Relaxed structures from a DFT study of an adlayer of dmpd on Ru(10-15)

They can include metastable forms and reference structures, such as a clean host or a free molecule. Learned potentials proposed many of the starting structures, and made any amorphous part.

A slab (C7H11Ru100), relaxed in rev-vdW-DF2 with the first 50 atoms held:
118
Lattice="14.2115 0 0 -6.4626 11.9131 0 0 0 25" pbc="T T F"
Ru 7.378 0.919 6
Ru 6.086 3.301 6
Ru 4.793 5.684 6
Ru 3.501 8.067 6
Ru 2.208 10.449 6
Ru 0.273 0.148 6.134
Ru -1.02 2.53 6.134
Ru -2.312 4.913 6.134
Ru -3.605 7.296 6.134
Ru -4.897 9.678 6.134
Ru 4.793 1.058 6.803
Ru 3.501 3.441 6.803
Ru 2.208 5.824 6.803
Ru 0.916 8.206 6.803
Ru -0.377 10.589 6.803
Ru 11.899 0.287 6.937
Ru 10.607 2.67 6.937
Ru 9.314 5.053 6.937
Ru 8.022 7.435 6.937
Ru 6.729 9.818 6.937
Ru 2.208 1.198 7.607
Ru 0.916 3.581 7.607
Ru -0.377 5.963 7.607
Ru -1.669 8.346 7.607
Ru -2.962 10.729 7.607
Ru 9.314 0.427 7.741
Ru 8.022 2.81 7.741
Ru 6.729 5.192 7.741
Ru 5.437 7.575 7.741
Ru 4.144 9.957 7.741
Ru -0.377 1.338 8.411
Ru -1.669 3.72 8.411
Ru -2.962 6.103 8.411
Ru -4.254 8.485 8.411
Ru -5.547 10.868 8.411
Ru 6.729 0.567 8.544
Ru 5.437 2.949 8.544
Ru 4.144 5.332 8.544
Ru 2.852 7.714 8.544
Ru 1.559 10.097 8.544
Ru 11.25 1.477 9.214
Ru 9.957 3.86 9.214
Ru 8.665 6.242 9.214
Ru 7.372 8.625 9.214
Ru 6.08 11.008 9.214
Ru 4.144 0.706 9.348
Ru 2.852 3.089 9.348
Ru 1.559 5.471 9.348
Ru 0.267 7.854 9.348
Ru -1.026 10.237 9.348
Ru 8.675 1.622 10.014
Ru 7.381 4.004 10.014
Ru 6.084 6.385 10.011
Ru 4.795 8.771 10.014
Ru 3.504 11.154 10.015
Ru 1.568 0.851 10.118
Ru 0.274 3.232 10.121
Ru -1.016 5.614 10.118
Ru -2.311 7.998 10.116
Ru -3.601 10.378 10.116
Ru 6.079 1.76 10.798
Ru 4.786 4.141 10.799
Ru 3.495 6.522 10.799
Ru 2.204 8.904 10.799
Ru 0.911 11.289 10.796
Ru 10.591 5.741 10.941
Ru 9.295 8.126 10.933
Ru 8.001 10.514 10.942
Ru 13.169 0.977 10.954
Ru 11.878 3.358 10.953
Ru 2.181 4.267 11.65
Ru -0.402 9.032 11.65
Ru -1.697 11.419 11.65
Ru 10.584 1.115 11.742
Ru 3.471 1.887 11.653
Ru 9.287 3.497 11.73
Ru 7.991 5.882 11.712
Ru 0.888 6.648 11.652
Ru 6.702 8.257 11.713
Ru 5.411 10.643 11.731
Ru 0.867 2.011 12.34
Ru -0.428 4.4 12.34
Ru -1.685 6.791 12.316
Ru -2.962 9.189 12.316
Ru -4.277 11.566 12.316
Ru 7.966 1.242 12.474
Ru 6.672 3.622 12.477
Ru 5.381 6.005 12.479
Ru 4.088 8.385 12.477
Ru 2.798 10.768 12.474
Ru 12.592 2.206 13.097
Ru 11.286 4.592 13.118
Ru 10.035 6.964 13.14
Ru 8.723 9.381 13.14
Ru 7.416 11.723 13.118
Ru 5.486 1.429 13.238
Ru 4.192 3.813 13.236
Ru 2.896 6.199 13.236
Ru 1.603 8.583 13.238
Ru 0.311 10.961 13.235
C 10.064 5.763 14.987
C 7.728 10.053 14.986
H 9.061 5.341 15.111
H 6.829 9.44 15.108
H 8.168 7.512 15.172
C 9.131 8.036 15.155
H 10.868 5.071 15.326
C 10.293 7.169 15.271
H -2.168 8.485 15.332
C 9.033 9.482 15.272
H -3.125 10.245 15.333
H 7.582 11.104 15.326
H -1.846 6.783 15.676
H -4.383 11.433 15.688
C -2.577 7.592 15.82
C -4.096 10.38 15.824
H -2.655 7.797 16.902
H -3.963 10.196 16.905

A slab (C7H11Ru100), relaxed in rev-vdW-DF2 with the first 50 atoms held:
118
Lattice="14.2115 0 0 -6.4626 11.9131 0 0 0 25" pbc="T T F"
Ru 7.378 0.919 6
Ru 6.086 3.301 6
Ru 4.793 5.684 6
Ru 3.501 8.067 6
Ru 2.208 10.449 6
Ru 0.273 0.148 6.134
Ru -1.02 2.53 6.134
Ru -2.312 4.913 6.134
Ru -3.605 7.296 6.134
Ru -4.897 9.678 6.134
Ru 4.793 1.058 6.803
Ru 3.501 3.441 6.803
Ru 2.208 5.824 6.803
Ru 0.916 8.206 6.803
Ru -0.377 10.589 6.803
Ru 11.899 0.287 6.937
Ru 10.607 2.67 6.937
Ru 9.314 5.053 6.937
Ru 8.022 7.435 6.937
Ru 6.729 9.818 6.937
Ru 2.208 1.198 7.607
Ru 0.916 3.581 7.607
Ru -0.377 5.963 7.607
Ru -1.669 8.346 7.607
Ru -2.962 10.729 7.607
Ru 9.314 0.427 7.741
Ru 8.022 2.81 7.741
Ru 6.729 5.192 7.741
Ru 5.437 7.575 7.741
Ru 4.144 9.957 7.741
Ru -0.377 1.338 8.411
Ru -1.669 3.72 8.411
Ru -2.962 6.103 8.411
Ru -4.254 8.485 8.411
Ru -5.547 10.868 8.411
Ru 6.729 0.567 8.544
Ru 5.437 2.949 8.544
Ru 4.144 5.332 8.544
Ru 2.852 7.714 8.544
Ru 1.559 10.097 8.544
Ru 11.25 1.477 9.214
Ru 9.957 3.86 9.214
Ru 8.665 6.242 9.214
Ru 7.372 8.625 9.214
Ru 6.08 11.008 9.214
Ru 4.144 0.706 9.348
Ru 2.852 3.089 9.348
Ru 1.559 5.471 9.348
Ru 0.267 7.854 9.348
Ru -1.026 10.237 9.348
Ru 8.672 1.617 10.019
Ru 7.383 4.005 10.019
Ru 6.083 6.389 10.019
Ru 4.795 8.77 10.014
Ru 3.503 11.151 10.014
Ru 1.567 0.848 10.111
Ru 0.271 3.229 10.111
Ru -1.017 5.616 10.114
Ru -2.308 7.996 10.114
Ru -3.606 10.378 10.11
Ru 6.075 1.762 10.773
Ru 4.788 4.135 10.773
Ru 3.487 6.52 10.798
Ru 2.197 8.903 10.797
Ru 0.903 11.285 10.797
Ru 13.174 0.976 10.935
Ru 11.88 3.358 10.932
Ru 10.589 5.744 10.931
Ru 9.293 8.128 10.932
Ru 8.003 10.51 10.935
Ru 3.479 1.888 11.634
Ru 2.17 4.268 11.619
Ru -1.703 11.406 11.62
Ru 10.583 1.114 11.747
Ru 9.286 3.495 11.746
Ru 7.994 5.878 11.746
Ru 0.895 6.649 11.658
Ru 6.705 8.263 11.748
Ru -0.401 9.038 11.659
Ru 5.417 10.647 11.745
Ru 0.877 2.021 12.329
Ru -0.421 4.402 12.332
Ru -1.711 6.784 12.335
Ru -3.006 9.164 12.332
Ru -4.292 11.552 12.329
Ru 7.986 1.244 12.462
Ru 6.709 3.64 12.454
Ru 5.395 6.019 12.462
Ru 4.088 8.379 12.475
Ru 2.789 10.774 12.475
Ru 12.59 2.203 13.081
Ru 11.29 4.583 13.079
Ru 9.997 6.965 13.079
Ru 8.712 9.352 13.081
Ru 7.422 11.735 13.084
Ru 1.605 8.579 13.232
Ru 5.463 1.406 13.29
Ru 4.159 3.81 13.29
Ru 2.877 6.203 13.261
Ru 0.307 10.94 13.261
C 5.67 0.278 15.156
C 3.33 4.595 15.158
C 4.73 2.56 15.306
H 7.65 3.02 15.326
H 2.43 3.999 15.346
H 6.712 4.746 15.331
H -1.782 11.761 15.342
C 5.899 1.697 15.381
H 3.77 2.04 15.411
C 4.644 4.011 15.382
H 3.22 5.652 15.482
H 0.033 11.521 15.48
H 5.482 5.971 15.648
H 7.994 1.323 15.663
C 7.27 2.132 15.844
C 5.758 4.923 15.841
H 7.257 2.344 16.927
H 5.921 4.807 16.927

A slab (C7H11Ru100), relaxed in rev-vdW-DF2 with the first 50 atoms held:
118
Lattice="14.2115 0 0 -6.4626 11.9131 0 0 0 25" pbc="T T F"
Ru 7.378 0.919 6
Ru 6.086 3.301 6
Ru 4.793 5.684 6
Ru 3.501 8.067 6
Ru 2.208 10.449 6
Ru 0.273 0.148 6.134
Ru -1.02 2.53 6.134
Ru -2.312 4.913 6.134
Ru -3.605 7.296 6.134
Ru -4.897 9.678 6.134
Ru 4.793 1.058 6.803
Ru 3.501 3.441 6.803
Ru 2.208 5.824 6.803
Ru 0.916 8.206 6.803
Ru -0.377 10.589 6.803
Ru 11.899 0.287 6.937
Ru 10.607 2.67 6.937
Ru 9.314 5.053 6.937
Ru 8.022 7.435 6.937
Ru 6.729 9.818 6.937
Ru 2.208 1.198 7.607
Ru 0.916 3.581 7.607
Ru -0.377 5.963 7.607
Ru -1.669 8.346 7.607
Ru -2.962 10.729 7.607
Ru 9.314 0.427 7.741
Ru 8.022 2.81 7.741
Ru 6.729 5.192 7.741
Ru 5.437 7.575 7.741
Ru 4.144 9.957 7.741
Ru -0.377 1.338 8.411
Ru -1.669 3.72 8.411
Ru -2.962 6.103 8.411
Ru -4.254 8.485 8.411
Ru -5.547 10.868 8.411
Ru 6.729 0.567 8.544
Ru 5.437 2.949 8.544
Ru 4.144 5.332 8.544
Ru 2.852 7.714 8.544
Ru 1.559 10.097 8.544
Ru 11.25 1.477 9.214
Ru 9.957 3.86 9.214
Ru 8.665 6.242 9.214
Ru 7.372 8.625 9.214
Ru 6.08 11.008 9.214
Ru 4.144 0.706 9.348
Ru 2.852 3.089 9.348
Ru 1.559 5.471 9.348
Ru 0.267 7.854 9.348
Ru -1.026 10.237 9.348
Ru 8.677 1.621 10.015
Ru 7.38 4.001 10.014
Ru 6.084 6.387 10.009
Ru 4.792 8.774 10.011
Ru 3.507 11.154 10.015
Ru 1.569 0.852 10.12
Ru 0.275 3.238 10.115
Ru -1.015 5.618 10.116
Ru -2.316 8.001 10.118
Ru -3.603 10.378 10.121
Ru 6.079 1.759 10.798
Ru 4.784 4.141 10.8
Ru 3.494 6.523 10.798
Ru 2.203 8.906 10.799
Ru 0.908 11.29 10.797
Ru 11.878 3.36 10.947
Ru 10.595 5.732 10.937
Ru 9.301 8.127 10.929
Ru 13.167 0.981 10.953
Ru 8.005 10.498 10.958
Ru 3.476 1.893 11.646
Ru 0.89 6.65 11.648
Ru 10.582 1.118 11.748
Ru 9.293 3.502 11.726
Ru 2.185 4.272 11.651
Ru 7.992 5.877 11.704
Ru 6.701 8.255 11.714
Ru -0.408 9.034 11.653
Ru 5.42 10.645 11.738
Ru -1.698 11.415 11.652
Ru 0.874 2.034 12.329
Ru -0.421 4.405 12.335
Ru -1.692 6.799 12.32
Ru -2.982 9.176 12.324
Ru -4.286 11.575 12.326
Ru 7.966 1.242 12.474
Ru 6.671 3.623 12.477
Ru 5.382 6.005 12.476
Ru 4.089 8.389 12.474
Ru 2.796 10.771 12.474
Ru 12.586 2.214 13.093
Ru 11.322 4.607 13.128
Ru 9.996 6.956 13.138
Ru 8.691 9.368 13.147
Ru 7.44 11.77 13.1
Ru 5.484 1.428 13.236
Ru 4.195 3.816 13.239
Ru 2.9 6.203 13.237
Ru 1.601 8.582 13.236
Ru 0.312 10.961 13.236
C 10.287 5.691 14.996
H 8.029 6.843 15.01
C 8.796 7.625 15.071
H 6.177 8.166 15.057
H 9.409 5.055 15.156
C 8.201 8.941 15.228
C -5.303 10.185 15.182
C 10.138 7.12 15.264
H 6.265 9.92 15.332
H 11.23 5.251 15.382
H -4.237 10.273 15.388
H -2.809 8.892 15.455
H -5.871 11.077 15.485
C 6.732 8.957 15.586
H -1.991 7.351 15.741
C -2.938 7.89 15.887
H 6.616 8.791 16.672
H -3.108 8.004 16.972

A slab (C7H11Ru100), relaxed in rev-vdW-DF2 with the first 50 atoms held:
118
Lattice="14.2115 0 0 -6.4626 11.9131 0 0 0 25" pbc="T T F"
Ru 7.378 0.919 6
Ru 6.086 3.301 6
Ru 4.793 5.684 6
Ru 3.501 8.067 6
Ru 2.208 10.449 6
Ru 0.273 0.148 6.134
Ru -1.02 2.53 6.134
Ru -2.312 4.913 6.134
Ru -3.605 7.296 6.134
Ru -4.897 9.678 6.134
Ru 4.793 1.058 6.803
Ru 3.501 3.441 6.803
Ru 2.208 5.824 6.803
Ru 0.916 8.206 6.803
Ru -0.377 10.589 6.803
Ru 11.899 0.287 6.937
Ru 10.607 2.67 6.937
Ru 9.314 5.053 6.937
Ru 8.022 7.435 6.937
Ru 6.729 9.818 6.937
Ru 2.208 1.198 7.607
Ru 0.916 3.581 7.607
Ru -0.377 5.963 7.607
Ru -1.669 8.346 7.607
Ru -2.962 10.729 7.607
Ru 9.314 0.427 7.741
Ru 8.022 2.81 7.741
Ru 6.729 5.192 7.741
Ru 5.437 7.575 7.741
Ru 4.144 9.957 7.741
Ru -0.377 1.338 8.411
Ru -1.669 3.72 8.411
Ru -2.962 6.103 8.411
Ru -4.254 8.485 8.411
Ru -5.547 10.868 8.411
Ru 6.729 0.567 8.544
Ru 5.437 2.949 8.544
Ru 4.144 5.332 8.544
Ru 2.852 7.714 8.544
Ru 1.559 10.097 8.544
Ru 11.25 1.477 9.214
Ru 9.957 3.86 9.214
Ru 8.665 6.242 9.214
Ru 7.372 8.625 9.214
Ru 6.08 11.008 9.214
Ru 4.144 0.706 9.348
Ru 2.852 3.089 9.348
Ru 1.559 5.471 9.348
Ru 0.267 7.854 9.348
Ru -1.026 10.237 9.348
Ru 8.672 1.621 10.017
Ru 7.373 4.001 10.025
Ru 6.086 6.386 10.018
Ru 4.794 8.77 10.012
Ru 3.503 11.151 10.013
Ru 1.562 0.846 10.108
Ru 0.275 3.235 10.112
Ru -1.016 5.615 10.112
Ru -2.309 7.998 10.112
Ru -3.599 10.378 10.112
Ru 6.072 1.759 10.777
Ru 4.784 4.134 10.778
Ru 3.491 6.523 10.794
Ru 2.199 8.904 10.795
Ru 0.908 11.287 10.794
Ru 13.172 0.976 10.933
Ru 11.879 3.359 10.934
Ru 10.588 5.744 10.932
Ru 9.293 8.126 10.934
Ru 8.001 10.509 10.932
Ru 3.476 1.888 11.611
Ru 2.197 4.26 11.648
Ru -1.696 11.434 11.649
Ru 10.581 1.116 11.745
Ru 9.285 3.497 11.744
Ru 7.995 5.876 11.745
Ru 0.891 6.652 11.663
Ru 6.706 8.261 11.744
Ru -0.401 9.034 11.664
Ru 5.415 10.646 11.744
Ru 0.872 2.02 12.327
Ru -0.42 4.402 12.332
Ru -1.71 6.785 12.333
Ru -3.003 9.165 12.332
Ru -4.296 11.547 12.327
Ru 7.994 1.248 12.462
Ru 6.655 3.61 12.474
Ru 5.403 6.022 12.462
Ru 4.089 8.39 12.472
Ru 2.799 10.77 12.472
Ru 12.59 2.2 13.081
Ru 11.295 4.586 13.08
Ru 10.003 6.968 13.081
Ru 8.709 9.353 13.081
Ru 7.421 11.735 13.081
Ru 1.607 8.581 13.233
Ru 0.312 10.948 13.25
Ru 5.49 1.369 13.328
Ru 4.143 3.855 13.328
Ru 2.885 6.207 13.252
H 2.83 0.403 14.98
H 1.868 2.169 14.984
C 6.177 0.585 15.271
C 3.842 4.88 15.26
C 4.849 1.149 15.384
C 4.759 2.597 15.359
C 3.593 3.459 15.383
H 1.477 3.817 15.486
H 2.992 5.543 15.519
H -2.465 11.092 15.493
H -0.19 11.426 15.535
C 3.688 0.223 15.645
H 7.044 1.175 15.582
C 2.183 2.991 15.644
H 5.705 3.112 15.56
H 4.806 5.289 15.576
H 3.338 0.333 16.686
H 2.084 2.643 16.687

A slab (C7H11Ru100), relaxed in rev-vdW-DF2 with the first 50 atoms held:
118
Lattice="14.2115 0 0 -6.4626 11.9131 0 0 0 25" pbc="T T F"
Ru 7.378 0.919 6
Ru 6.086 3.301 6
Ru 4.793 5.684 6
Ru 3.501 8.067 6
Ru 2.208 10.449 6
Ru 0.273 0.148 6.134
Ru -1.02 2.53 6.134
Ru -2.312 4.913 6.134
Ru -3.605 7.296 6.134
Ru -4.897 9.678 6.134
Ru 4.793 1.058 6.803
Ru 3.501 3.441 6.803
Ru 2.208 5.824 6.803
Ru 0.916 8.206 6.803
Ru -0.377 10.589 6.803
Ru 11.899 0.287 6.937
Ru 10.607 2.67 6.937
Ru 9.314 5.053 6.937
Ru 8.022 7.435 6.937
Ru 6.729 9.818 6.937
Ru 2.208 1.198 7.607
Ru 0.916 3.581 7.607
Ru -0.377 5.963 7.607
Ru -1.669 8.346 7.607
Ru -2.962 10.729 7.607
Ru 9.314 0.427 7.741
Ru 8.022 2.81 7.741
Ru 6.729 5.192 7.741
Ru 5.437 7.575 7.741
Ru 4.144 9.957 7.741
Ru -0.377 1.338 8.411
Ru -1.669 3.72 8.411
Ru -2.962 6.103 8.411
Ru -4.254 8.485 8.411
Ru -5.547 10.868 8.411
Ru 6.729 0.567 8.544
Ru 5.437 2.949 8.544
Ru 4.144 5.332 8.544
Ru 2.852 7.714 8.544
Ru 1.559 10.097 8.544
Ru 11.25 1.477 9.214
Ru 9.957 3.86 9.214
Ru 8.665 6.242 9.214
Ru 7.372 8.625 9.214
Ru 6.08 11.008 9.214
Ru 4.144 0.706 9.348
Ru 2.852 3.089 9.348
Ru 1.559 5.471 9.348
Ru 0.267 7.854 9.348
Ru -1.026 10.237 9.348
Ru 8.674 1.621 10.012
Ru 7.378 4.005 10.012
Ru 6.086 6.385 10.012
Ru 4.794 8.771 10.012
Ru 3.506 11.153 10.016
Ru 1.57 0.846 10.12
Ru 0.274 3.236 10.12
Ru -1.016 5.611 10.115
Ru -2.309 7.998 10.113
Ru -3.605 10.383 10.114
Ru 6.079 1.759 10.797
Ru 4.786 4.14 10.8
Ru 3.495 6.523 10.797
Ru 2.202 8.905 10.797
Ru 0.908 11.289 10.796
Ru 13.172 0.978 10.935
Ru 11.878 3.367 10.949
Ru 10.6 5.746 10.947
Ru 9.304 8.135 10.948
Ru 8.005 10.504 10.95
Ru 0.893 6.647 11.65
Ru -0.399 9.036 11.645
Ru 10.585 1.118 11.745
Ru 3.471 1.885 11.653
Ru 9.299 3.504 11.719
Ru 2.179 4.267 11.653
Ru 8.015 5.89 11.705
Ru 6.716 8.266 11.72
Ru 5.418 10.644 11.744
Ru -1.697 11.422 11.65
Ru 0.875 2.019 12.334
Ru -0.422 4.403 12.344
Ru -1.686 6.796 12.321
Ru -2.981 9.183 12.321
Ru -4.298 11.545 12.344
Ru 7.969 1.241 12.472
Ru 6.673 3.623 12.475
Ru 5.381 6.004 12.476
Ru 4.091 8.389 12.473
Ru 2.798 10.771 12.474
Ru 12.585 2.177 13.091
Ru 11.298 4.598 13.144
Ru 10.053 6.996 13.134
Ru 8.722 9.347 13.143
Ru 7.393 11.748 13.092
Ru 5.488 1.432 13.236
Ru 4.195 3.817 13.237
Ru 2.9 6.201 13.237
Ru 1.604 8.58 13.234
Ru 0.314 10.961 13.234
H 9.347 3.977 14.911
H 7.143 8.053 14.917
H 8.435 6.118 15.007
C 10.369 4.347 15.063
C 9.398 6.638 15.115
C 8.012 8.705 15.066
C 10.551 5.764 15.273
C 9.298 8.081 15.274
H -1.919 7.076 15.576
H -2.863 8.827 15.566
H 11.002 3.674 15.652
H 7.797 9.603 15.657
H -1.648 5.367 15.932
H -4.146 9.982 15.938
C -2.388 6.177 15.989
C -3.869 8.92 15.987
H -3.822 8.624 17.05
H -2.611 6.367 17.054

A slab (C14H22Ru100), relaxed in rev-vdW-DF2 with the first 50 atoms held:
136
Lattice="14.2115 0 0 -6.4626 11.9131 0 0 0 25" pbc="T T F"
Ru 7.378 0.919 6
Ru 6.086 3.301 6
Ru 4.793 5.684 6
Ru 3.501 8.067 6
Ru 2.208 10.449 6
Ru 0.273 0.148 6.134
Ru -1.02 2.53 6.134
Ru -2.312 4.913 6.134
Ru -3.605 7.296 6.134
Ru -4.897 9.678 6.134
Ru 4.793 1.058 6.803
Ru 3.501 3.441 6.803
Ru 2.208 5.824 6.803
Ru 0.916 8.206 6.803
Ru -0.377 10.589 6.803
Ru 11.899 0.287 6.937
Ru 10.607 2.67 6.937
Ru 9.314 5.053 6.937
Ru 8.022 7.435 6.937
Ru 6.729 9.818 6.937
Ru 2.208 1.198 7.607
Ru 0.916 3.581 7.607
Ru -0.377 5.963 7.607
Ru -1.669 8.346 7.607
Ru -2.962 10.729 7.607
Ru 9.314 0.427 7.741
Ru 8.022 2.81 7.741
Ru 6.729 5.192 7.741
Ru 5.437 7.575 7.741
Ru 4.144 9.957 7.741
Ru -0.377 1.338 8.411
Ru -1.669 3.72 8.411
Ru -2.962 6.103 8.411
Ru -4.254 8.485 8.411
Ru -5.547 10.868 8.411
Ru 6.729 0.567 8.544
Ru 5.437 2.949 8.544
Ru 4.144 5.332 8.544
Ru 2.852 7.714 8.544
Ru 1.559 10.097 8.544
Ru 11.25 1.477 9.214
Ru 9.957 3.86 9.214
Ru 8.665 6.242 9.214
Ru 7.372 8.625 9.214
Ru 6.08 11.008 9.214
Ru 4.144 0.706 9.348
Ru 2.852 3.089 9.348
Ru 1.559 5.471 9.348
Ru 0.267 7.854 9.348
Ru -1.026 10.237 9.348
Ru 8.674 1.621 10.017
Ru 7.38 3.999 10.021
Ru 6.086 6.386 10.017
Ru 4.79 8.773 10.021
Ru 3.502 11.154 10.017
Ru 1.562 0.849 10.116
Ru 0.272 3.23 10.12
Ru -1.021 5.61 10.116
Ru -2.312 7.999 10.117
Ru -3.601 10.377 10.117
Ru 6.076 1.758 10.796
Ru 4.785 4.146 10.772
Ru 3.498 6.518 10.772
Ru 2.2 8.903 10.797
Ru 0.91 11.288 10.792
Ru 10.594 5.74 10.939
Ru 9.299 8.128 10.932
Ru 8.002 10.515 10.94
Ru 13.172 0.98 10.953
Ru 11.881 3.358 10.953
Ru 3.466 1.878 11.621
Ru 2.186 4.271 11.632
Ru 0.878 6.648 11.62
Ru 10.584 1.116 11.745
Ru 9.284 3.495 11.735
Ru 7.984 5.879 11.715
Ru 6.696 8.253 11.716
Ru -0.395 9.029 11.655
Ru 5.408 10.642 11.735
Ru -1.695 11.426 11.655
Ru 0.871 2.013 12.339
Ru -0.425 4.4 12.339
Ru -1.685 6.791 12.317
Ru -2.96 9.189 12.319
Ru -4.277 11.564 12.317
Ru 7.956 1.244 12.477
Ru 6.691 3.625 12.465
Ru 5.416 6.022 12.457
Ru 4.1 8.399 12.465
Ru 2.794 10.758 12.477
Ru 12.594 2.206 13.097
Ru 11.291 4.591 13.116
Ru 10.035 6.962 13.14
Ru 8.722 9.381 13.141
Ru 7.418 11.726 13.116
Ru 0.309 10.96 13.229
Ru 5.478 1.409 13.263
Ru 4.17 3.79 13.291
Ru 2.866 6.194 13.291
Ru 1.582 8.587 13.263
C 10.072 5.767 14.989
C 7.74 10.06 14.991
H 9.07 5.347 15.126
H 6.843 9.447 15.127
C 4.374 2.659 15.157
C 2.022 6.973 15.157
H 8.182 7.52 15.188
C 9.146 8.043 15.157
H 3.383 2.229 15.345
C 3.427 4.94 15.305
H 10.876 5.073 15.324
H 6.336 5.411 15.329
H 1.124 6.372 15.341
H 5.398 7.134 15.337
C 10.307 7.174 15.265
H -2.149 8.486 15.315
C 9.049 9.49 15.266
H -3.107 10.25 15.319
H 7.596 11.111 15.327
C 4.597 4.079 15.382
H 2.468 4.418 15.408
C 3.337 6.391 15.383
H 5.199 1.99 15.484
H 1.907 8.029 15.485
H 6.695 3.714 15.658
H -1.832 6.783 15.659
H 4.164 8.352 15.67
H -4.364 11.441 15.664
C 5.967 4.518 15.847
C -2.559 7.596 15.808
C -4.077 10.389 15.812
C 4.446 7.304 15.854
H 5.957 4.725 16.932
H 4.614 7.178 16.939
H -2.63 7.803 16.891
H -3.943 10.216 16.894

A slab (C14H22Ru100), relaxed in rev-vdW-DF2 with the first 50 atoms held:
136
Lattice="14.2115 0 0 -6.4626 11.9131 0 0 0 25" pbc="T T F"
Ru 7.378 0.919 6
Ru 6.086 3.301 6
Ru 4.793 5.684 6
Ru 3.501 8.067 6
Ru 2.208 10.449 6
Ru 0.273 0.148 6.134
Ru -1.02 2.53 6.134
Ru -2.312 4.913 6.134
Ru -3.605 7.296 6.134
Ru -4.897 9.678 6.134
Ru 4.793 1.058 6.803
Ru 3.501 3.441 6.803
Ru 2.208 5.824 6.803
Ru 0.916 8.206 6.803
Ru -0.377 10.589 6.803
Ru 11.899 0.287 6.937
Ru 10.607 2.67 6.937
Ru 9.314 5.053 6.937
Ru 8.022 7.435 6.937
Ru 6.729 9.818 6.937
Ru 2.208 1.198 7.607
Ru 0.916 3.581 7.607
Ru -0.377 5.963 7.607
Ru -1.669 8.346 7.607
Ru -2.962 10.729 7.607
Ru 9.314 0.427 7.741
Ru 8.022 2.81 7.741
Ru 6.729 5.192 7.741
Ru 5.437 7.575 7.741
Ru 4.144 9.957 7.741
Ru -0.377 1.338 8.411
Ru -1.669 3.72 8.411
Ru -2.962 6.103 8.411
Ru -4.254 8.485 8.411
Ru -5.547 10.868 8.411
Ru 6.729 0.567 8.544
Ru 5.437 2.949 8.544
Ru 4.144 5.332 8.544
Ru 2.852 7.714 8.544
Ru 1.559 10.097 8.544
Ru 11.25 1.477 9.214
Ru 9.957 3.86 9.214
Ru 8.665 6.242 9.214
Ru 7.372 8.625 9.214
Ru 6.08 11.008 9.214
Ru 4.144 0.706 9.348
Ru 2.852 3.089 9.348
Ru 1.559 5.471 9.348
Ru 0.267 7.854 9.348
Ru -1.026 10.237 9.348
Ru 8.67 1.624 10.021
Ru 7.379 4.004 10.015
Ru 6.083 6.384 10.013
Ru 4.794 8.766 10.02
Ru 3.505 11.154 10.021
Ru 1.566 0.851 10.12
Ru 0.275 3.23 10.123
Ru -1.022 5.612 10.116
Ru -2.314 7.997 10.117
Ru -3.607 10.374 10.116
Ru 6.076 1.759 10.796
Ru 4.785 4.14 10.795
Ru 3.492 6.521 10.796
Ru 2.2 8.908 10.773
Ru 0.912 11.285 10.772
Ru 13.173 0.98 10.949
Ru 11.879 3.361 10.948
Ru 10.595 5.744 10.938
Ru 9.299 8.128 10.932
Ru 8.005 10.512 10.938
Ru 0.881 6.64 11.622
Ru -0.396 9.034 11.633
Ru -1.707 11.418 11.618
Ru 10.577 1.112 11.744
Ru 3.477 1.886 11.659
Ru 9.284 3.497 11.734
Ru 2.183 4.272 11.657
Ru 7.992 5.882 11.713
Ru 6.7 8.255 11.716
Ru 5.404 10.641 11.733
Ru 0.866 2.011 12.346
Ru -0.429 4.396 12.343
Ru -1.682 6.792 12.317
Ru -2.957 9.192 12.319
Ru -4.28 11.565 12.32
Ru 7.981 1.259 12.46
Ru 6.669 3.615 12.478
Ru 5.372 6.007 12.481
Ru 4.106 8.387 12.464
Ru 2.832 10.786 12.453
Ru 12.584 2.202 13.092
Ru 11.287 4.589 13.115
Ru 10.031 6.959 13.139
Ru 8.717 9.376 13.139
Ru 7.409 11.721 13.113
Ru 4.191 3.814 13.231
Ru 5.462 1.441 13.263
Ru 2.89 6.18 13.258
Ru 1.589 8.557 13.298
Ru 0.284 10.96 13.296
C 10.034 5.731 14.969
C 7.692 10.024 14.98
H 9.03 5.306 15.076
H 8.131 7.474 15.145
C 9.093 8.001 15.147
H 6.791 9.409 15.082
C 1.79 7.464 15.178
C -0.46 11.829 15.166
H 2.934 11.904 15.226
H 10.834 5.035 15.314
C 10.255 7.135 15.27
H -2.199 8.432 15.326
C 8.991 9.446 15.274
C 0.901 9.769 15.315
H 3.834 10.163 15.305
H 7.543 11.071 15.328
H 0.792 7.058 15.38
C 2.053 8.879 15.379
H -3.169 10.173 15.356
C 0.85 11.222 15.357
H -1.359 11.267 15.437
H 5.935 0.988 15.46
H 8.206 1.255 15.531
H 2.602 6.776 15.496
H -0.064 9.272 15.469
H -1.897 6.734 15.719
H 4.139 8.459 15.652
H -4.406 11.39 15.692
C 8.461 0.207 15.755
C -2.62 7.556 15.837
C 3.437 9.287 15.831
C -4.139 10.333 15.842
H 8.651 0.126 16.84
H -2.708 7.79 16.913
H 3.435 9.506 16.914
H -4.019 10.154 16.926
